Relaxed structures: Pm-3m KMgF3(100) on F-43m AlP(110)

4 cells of KMgF3(100) on 3 of AlP(110), with [011] along [001]; the film is strained by +3.7% and −2.2% in the plane and −0.2% along its normal. The learned potential PET-MAD placed the film on the substrate, for up to three pairs of terminations. DFT then relaxed up to 6 Å on each side of the interface, with the rest of the substrate held and the rest of the film rigid, and the same atoms of each slab alone.

The interface (30 Al, 60 F, 20 K, 20 Mg and 30 P atoms), relaxed in r2SCAN+rVV10:
160
Lattice="0 5.4636 0 -11.59 0 0 0 0 51.2" pbc="T T F"
P -7.732 1.223 6.58
P -3.868 1.223 6.58
P -0.005 1.223 6.58
Al -9.663 2.326 7.188
Al -5.799 2.326 7.188
Al -1.936 2.326 7.188
Al -7.728 0.003 8.603
Al -3.864 0.003 8.603
Al -0.001 0.003 8.603
P -9.66 4.099 8.697
P -5.797 4.099 8.697
P -1.934 4.099 8.697
P -7.727 1.342 10.596
P -3.863 1.342 10.596
P 0 1.342 10.596
Al -9.657 2.717 10.635
Al -5.794 2.717 10.635
Al -1.93 2.717 10.635
Al -7.727 0 12.542
Al -3.863 0 12.542
Al 0 0 12.542
P -9.658 4.098 12.542
P -5.795 4.098 12.542
P -1.932 4.098 12.542
P -7.727 1.366 14.474
P -3.863 1.366 14.474
P 0 1.366 14.474
Al -9.658 2.732 14.474
Al -5.795 2.732 14.474
Al -1.932 2.732 14.474
Al -7.727 0 16.406
Al -3.863 0 16.406
Al 0 0 16.406
P -9.658 4.098 16.406
P -5.795 4.098 16.406
P -1.932 4.098 16.406
P -7.727 1.366 18.337
P -3.863 1.366 18.337
P 0 1.366 18.337
Al -9.658 2.732 18.337
Al -5.795 2.732 18.337
Al -1.932 2.732 18.337
Al -0.005 5.45 20.237
P -9.66 4.089 20.269
P -5.797 4.074 20.301
P -1.936 4.086 20.274
Al -7.722 5.459 20.276
Al -3.873 5.461 20.279
P -7.736 1.363 22.215
P -3.865 1.369 22.218
P -0.004 1.367 22.172
Al -9.644 2.732 22.221
Al -1.953 2.735 22.235
Al -5.804 2.726 22.279
Al -0.001 5.027 23.632
Al -7.811 5.356 24.052
Al -3.81 5.358 24.053
P -9.664 3.921 24.242
P -5.81 4.138 24.171
P -1.938 3.943 24.253
F -7.829 0.771 25.597
F -3.835 0.787 25.585
Mg -5.859 3.918 26.647
Mg -9.014 1.871 26.746
F -10.282 0.427 26.832
Mg -2.709 1.869 26.784
F -1.447 0.429 26.881
Mg -0.074 4.517 26.94
F -7.447 3.01 27.024
F -4.278 3.004 27.039
F -10.309 3.164 27.184
F -1.428 3.169 27.217
F -5.863 4.599 28.546
F -8.715 1.586 28.77
F -3.026 1.583 28.786
K -8.83 4.458 28.825
K -2.904 4.46 28.844
K -5.869 1.714 28.865
K -0.059 1.737 28.879
F -0.054 4.607 28.913
F -7.293 3.093 30.703
F -4.439 3.092 30.709
Mg -5.866 4.463 30.745
F -7.288 0.354 30.769
F -4.443 0.354 30.776
Mg -8.758 1.711 30.759
Mg -2.971 1.711 30.764
F -10.191 3.09 30.777
F -1.535 3.089 30.775
Mg -0.067 4.468 30.815
F -10.189 0.358 30.854
F -1.538 0.356 30.851
F -8.762 1.722 32.754
K -5.864 1.722 32.754
F -2.967 1.722 32.754
K -0.069 1.722 32.754
K -8.762 4.454 32.754
F -5.864 4.454 32.754
K -2.967 4.454 32.754
F -0.069 4.454 32.754
F -10.211 0.356 34.725
F -7.313 0.356 34.725
F -4.415 0.356 34.725
F -1.518 0.356 34.725
Mg -8.762 1.722 34.725
Mg -2.967 1.722 34.725
F -10.211 3.088 34.725
F -7.313 3.088 34.725
F -4.415 3.088 34.725
F -1.518 3.088 34.725
Mg -5.864 4.454 34.725
Mg -0.069 4.454 34.725
F -8.762 1.722 36.696
K -5.864 1.722 36.696
F -2.967 1.722 36.696
K -0.069 1.722 36.696
K -8.762 4.454 36.696
F -5.864 4.454 36.696
K -2.967 4.454 36.696
F -0.069 4.454 36.696
F -10.211 0.356 38.666
F -7.313 0.356 38.666
F -4.415 0.356 38.666
F -1.518 0.356 38.666
Mg -8.762 1.722 38.666
Mg -2.967 1.722 38.666
F -10.211 3.088 38.666
F -7.313 3.088 38.666
F -4.415 3.088 38.666
F -1.518 3.088 38.666
Mg -5.864 4.454 38.666
Mg -0.069 4.454 38.666
F -8.762 1.723 40.645
K -5.867 1.721 40.632
F -2.967 1.723 40.645
K -0.072 1.721 40.632
K -8.765 4.453 40.632
F -5.865 4.455 40.645
K -2.97 4.453 40.632
F -0.07 4.455 40.645
F -10.211 0.356 42.611
F -7.313 0.359 42.613
F -4.416 0.356 42.611
F -1.518 0.359 42.613
Mg -8.764 1.723 42.63
Mg -2.969 1.723 42.63
F -10.211 3.091 42.613
F -7.313 3.088 42.611
F -4.416 3.091 42.613
F -1.518 3.088 42.611
Mg -5.867 4.455 42.63
Mg -0.072 4.455 42.63
K -5.863 1.725 44.518
K -0.068 1.725 44.518
K -8.761 4.457 44.518
K -2.966 4.457 44.518
F -8.764 1.725 44.6
F -2.969 1.725 44.6
F -5.866 4.457 44.6
F -0.071 4.457 44.6

The strained slab of Pm-3m KMgF3(100) alone (60 F, 20 K and 20 Mg atoms), relaxed in r2SCAN+rVV10:
100
Lattice="0 5.4636 0 -11.59 0 0 0 0 32" pbc="T T F"
F -10.221 0.333 7.084
F -7.323 0.333 7.086
F -4.426 0.331 7.087
F -1.529 0.332 7.082
F -10.221 3.065 7.082
F -7.324 3.066 7.084
F -4.427 3.062 7.081
F -1.53 3.064 7.088
Mg -8.771 1.7 7.194
Mg -2.978 1.697 7.192
Mg -5.874 4.428 7.194
Mg -0.079 4.43 7.194
F -8.774 1.699 9.128
K -5.871 1.692 9.069
F -2.98 1.697 9.127
K -0.081 1.698 9.069
K -8.77 4.434 9.069
F -5.874 4.428 9.127
K -2.975 4.431 9.067
F -0.079 4.431 9.127
F -10.218 0.33 11.094
F -7.32 0.333 11.092
F -4.423 0.328 11.094
F -1.526 0.333 11.092
Mg -8.771 1.698 11.101
Mg -2.976 1.696 11.101
F -10.223 3.06 11.093
F -7.326 3.067 11.095
F -4.427 3.06 11.094
F -1.53 3.064 11.093
Mg -5.873 4.428 11.102
Mg -0.078 4.428 11.101
F -8.771 1.696 13.073
K -5.874 1.696 13.073
F -2.976 1.696 13.073
K -0.079 1.696 13.073
K -8.771 4.428 13.073
F -5.874 4.428 13.073
K -2.976 4.428 13.073
F -0.079 4.428 13.073
F -10.22 0.33 15.043
F -7.323 0.33 15.043
F -4.425 0.33 15.043
F -1.528 0.33 15.043
Mg -8.771 1.696 15.043
Mg -2.976 1.696 15.043
F -10.22 3.062 15.043
F -7.323 3.062 15.043
F -4.425 3.062 15.043
F -1.528 3.062 15.043
Mg -5.874 4.428 15.043
Mg -0.079 4.428 15.043
F -8.771 1.696 17.014
K -5.874 1.696 17.014
F -2.976 1.696 17.014
K -0.079 1.696 17.014
K -8.771 4.428 17.014
F -5.874 4.428 17.014
K -2.976 4.428 17.014
F -0.079 4.428 17.014
F -10.22 0.33 18.985
F -7.323 0.33 18.985
F -4.425 0.33 18.985
F -1.528 0.33 18.985
Mg -8.771 1.696 18.985
Mg -2.976 1.696 18.985
F -10.22 3.062 18.985
F -7.323 3.062 18.985
F -4.425 3.062 18.985
F -1.528 3.062 18.985
Mg -5.874 4.428 18.985
Mg -0.079 4.428 18.985
F -8.772 1.697 20.963
K -5.877 1.695 20.95
F -2.977 1.697 20.963
K -0.082 1.695 20.95
K -8.774 4.427 20.95
F -5.874 4.429 20.963
K -2.979 4.427 20.95
F -0.079 4.429 20.963
F -10.22 0.33 22.93
F -7.323 0.333 22.932
F -4.425 0.33 22.93
F -1.528 0.333 22.932
Mg -8.774 1.697 22.949
Mg -2.979 1.697 22.949
F -10.22 3.065 22.932
F -7.323 3.062 22.93
F -4.425 3.065 22.932
F -1.528 3.062 22.93
Mg -5.876 4.429 22.949
Mg -0.081 4.429 22.949
K -5.873 1.7 24.837
K -0.078 1.7 24.837
K -8.77 4.431 24.837
K -2.975 4.431 24.837
F -8.773 1.7 24.919
F -2.978 1.7 24.919
F -5.876 4.431 24.919
F -0.081 4.431 24.919

The interface (30 Al, 60 F, 20 K, 20 Mg and 30 P atoms), relaxed in r2SCAN+rVV10:
160
Lattice="0 5.4636 0 -11.59 0 0 0 0 51.84" pbc="T T F"
P -7.732 1.223 6.61
P -3.868 1.223 6.61
P -0.005 1.223 6.61
Al -9.663 2.326 7.217
Al -5.799 2.326 7.217
Al -1.936 2.326 7.217
Al -7.728 0.003 8.632
Al -3.864 0.003 8.632
Al -0.001 0.003 8.632
P -9.66 4.099 8.726
P -5.797 4.099 8.726
P -1.934 4.099 8.726
P -7.727 1.342 10.625
P -3.863 1.342 10.625
P 0 1.342 10.625
Al -9.657 2.717 10.664
Al -5.794 2.717 10.664
Al -1.93 2.717 10.664
Al -7.727 0 12.572
Al -3.863 0 12.572
Al 0 0 12.572
P -9.658 4.098 12.572
P -5.795 4.098 12.572
P -1.932 4.098 12.572
P -7.727 1.366 14.503
P -3.863 1.366 14.503
P 0 1.366 14.503
Al -9.658 2.732 14.503
Al -5.795 2.732 14.503
Al -1.932 2.732 14.503
Al -7.727 0 16.435
Al -3.863 0 16.435
Al 0 0 16.435
P -9.658 4.098 16.435
P -5.795 4.098 16.435
P -1.932 4.098 16.435
P -7.727 1.366 18.367
P -3.863 1.366 18.367
P 0 1.366 18.367
Al -9.658 2.732 18.367
Al -5.795 2.732 18.367
Al -1.932 2.732 18.367
P -9.656 4.074 20.317
P -5.792 4.071 20.325
P -1.933 4.072 20.323
Al -0.001 5.448 20.277
Al -7.723 5.452 20.284
Al -3.863 5.456 20.295
P -7.726 1.371 22.228
P 0 1.371 22.213
P -3.859 1.366 22.253
Al -9.659 2.742 22.31
Al -5.791 2.739 22.32
Al -1.931 2.743 22.32
Al -11.586 5.066 23.718
Al -7.732 5.072 23.748
Al -3.857 5.086 23.811
P -9.663 3.95 24.339
P -5.798 3.952 24.344
P -1.919 3.95 24.351
F -3.526 5.036 27.334
F -6.408 2.206 27.402
F -0.545 2.206 27.377
K -3.502 2.287 27.413
F -9.246 5.025 27.397
K -9.277 2.267 27.453
K -6.395 4.969 27.525
K -0.566 4.957 27.491
Mg -0.584 2.241 29.335
F -2.04 3.615 29.324
Mg -3.486 4.991 29.323
F -10.727 0.878 29.395
F -7.828 0.881 29.416
F -4.927 0.887 29.385
F -2.036 0.881 29.355
Mg -6.382 2.243 29.354
F -10.726 3.615 29.366
F -7.831 3.612 29.386
F -4.928 3.616 29.353
Mg -9.274 4.986 29.359
K -9.279 2.248 31.348
K -3.48 2.249 31.337
F -6.368 2.256 31.341
F -0.6 2.254 31.33
F -9.284 4.972 31.345
F -3.474 4.974 31.327
K -0.59 4.979 31.345
K -6.375 4.98 31.353
F -10.726 0.882 33.313
F -7.829 0.882 33.313
F -4.931 0.882 33.313
F -2.034 0.882 33.313
Mg -6.38 2.248 33.313
Mg -0.585 2.248 33.313
F -10.726 3.614 33.313
F -7.829 3.614 33.313
F -4.931 3.614 33.313
F -2.034 3.614 33.313
Mg -9.277 4.98 33.313
Mg -3.482 4.98 33.313
K -9.277 2.248 35.284
F -6.38 2.248 35.284
K -3.482 2.248 35.284
F -0.585 2.248 35.284
F -9.277 4.98 35.284
K -6.38 4.98 35.284
F -3.482 4.98 35.284
K -0.585 4.98 35.284
F -10.726 0.882 37.255
F -7.829 0.882 37.255
F -4.931 0.882 37.255
F -2.034 0.882 37.255
Mg -6.38 2.248 37.255
Mg -0.585 2.248 37.255
F -10.726 3.614 37.255
F -7.829 3.614 37.255
F -4.931 3.614 37.255
F -2.034 3.614 37.255
Mg -9.277 4.98 37.255
Mg -3.482 4.98 37.255
K -9.277 2.248 39.226
F -6.38 2.248 39.226
K -3.482 2.248 39.226
F -0.585 2.248 39.226
F -9.277 4.98 39.226
K -6.38 4.98 39.226
F -3.482 4.98 39.226
K -0.585 4.98 39.226
F -10.727 0.881 41.206
F -7.83 0.882 41.205
F -4.932 0.881 41.206
F -2.035 0.882 41.205
Mg -6.379 2.249 41.197
Mg -0.584 2.249 41.197
F -10.728 3.614 41.205
F -7.83 3.613 41.206
F -4.933 3.614 41.205
F -2.034 3.613 41.206
Mg -9.277 4.981 41.197
Mg -3.482 4.981 41.197
K -9.28 2.25 43.23
F -6.382 2.249 43.172
K -3.485 2.25 43.23
F -0.587 2.249 43.172
F -9.279 4.981 43.172
K -6.383 4.982 43.23
F -3.484 4.981 43.172
K -0.588 4.982 43.23
Mg -6.381 2.249 45.105
Mg -0.586 2.249 45.105
Mg -9.279 4.981 45.105
Mg -3.484 4.981 45.105
F -10.728 0.883 45.215
F -7.832 0.884 45.212
F -4.933 0.883 45.215
F -2.037 0.884 45.212
F -10.73 3.615 45.212
F -7.83 3.615 45.215
F -4.935 3.615 45.212
F -2.035 3.615 45.215

The strained slab of Pm-3m KMgF3(100) alone (60 F, 20 K and 20 Mg atoms), relaxed in r2SCAN+rVV10:
100
Lattice="0 5.4636 0 -11.59 0 0 0 0 32" pbc="T T F"
F -6.374 2.236 7.083
F -0.579 2.236 7.083
F -9.271 4.968 7.083
F -3.476 4.968 7.083
K -9.27 2.237 7.165
K -3.475 2.237 7.165
K -6.373 4.968 7.165
K -0.578 4.968 7.165
Mg -6.373 2.236 9.047
Mg -0.578 2.236 9.047
Mg -9.271 4.967 9.047
Mg -3.476 4.967 9.047
F -10.72 0.869 9.072
F -7.822 0.87 9.072
F -4.925 0.869 9.072
F -2.027 0.87 9.072
F -10.719 3.601 9.072
F -7.822 3.601 9.072
F -4.924 3.601 9.072
F -2.027 3.601 9.072
K -9.27 2.235 11.05
F -6.373 2.235 11.038
K -3.475 2.235 11.05
F -0.578 2.235 11.038
F -9.271 4.967 11.038
K -6.373 4.967 11.05
F -3.476 4.967 11.038
K -0.578 4.967 11.05
F -10.719 0.869 13.017
F -7.821 0.869 13.017
F -4.924 0.869 13.017
F -2.026 0.869 13.017
Mg -6.373 2.235 13.017
Mg -0.578 2.235 13.017
F -10.719 3.601 13.017
F -7.821 3.601 13.017
F -4.924 3.601 13.017
F -2.026 3.601 13.017
Mg -9.27 4.967 13.017
Mg -3.475 4.967 13.017
K -9.27 2.235 14.987
F -6.373 2.235 14.987
K -3.475 2.235 14.987
F -0.578 2.235 14.987
F -9.27 4.967 14.987
K -6.373 4.967 14.987
F -3.475 4.967 14.987
K -0.578 4.967 14.987
F -10.719 0.869 16.958
F -7.821 0.869 16.958
F -4.924 0.869 16.958
F -2.026 0.869 16.958
Mg -6.373 2.235 16.958
Mg -0.578 2.235 16.958
F -10.719 3.601 16.958
F -7.821 3.601 16.958
F -4.924 3.601 16.958
F -2.026 3.601 16.958
Mg -9.27 4.967 16.958
Mg -3.475 4.967 16.958
K -9.27 2.235 18.929
F -6.373 2.235 18.929
K -3.475 2.235 18.929
F -0.578 2.235 18.929
F -9.27 4.967 18.929
K -6.373 4.967 18.929
F -3.475 4.967 18.929
K -0.578 4.967 18.929
F -10.72 0.868 20.909
F -7.823 0.869 20.908
F -4.925 0.868 20.909
F -2.028 0.869 20.908
Mg -6.372 2.236 20.9
Mg -0.577 2.236 20.9
F -10.721 3.601 20.908
F -7.822 3.6 20.909
F -4.926 3.601 20.908
F -2.027 3.6 20.909
Mg -9.27 4.967 20.9
Mg -3.475 4.967 20.9
K -9.273 2.237 22.933
F -6.375 2.236 22.875
K -3.478 2.237 22.933
F -0.58 2.236 22.875
F -9.272 4.968 22.875
K -6.375 4.969 22.933
F -3.477 4.968 22.875
K -0.581 4.969 22.933
Mg -6.374 2.236 24.808
Mg -0.579 2.236 24.808
Mg -9.271 4.968 24.808
Mg -3.477 4.968 24.808
F -10.721 0.87 24.918
F -7.825 0.871 24.915
F -4.925 0.87 24.918
F -2.03 0.871 24.915
F -10.723 3.602 24.915
F -7.823 3.602 24.918
F -4.928 3.602 24.915
F -2.028 3.602 24.918
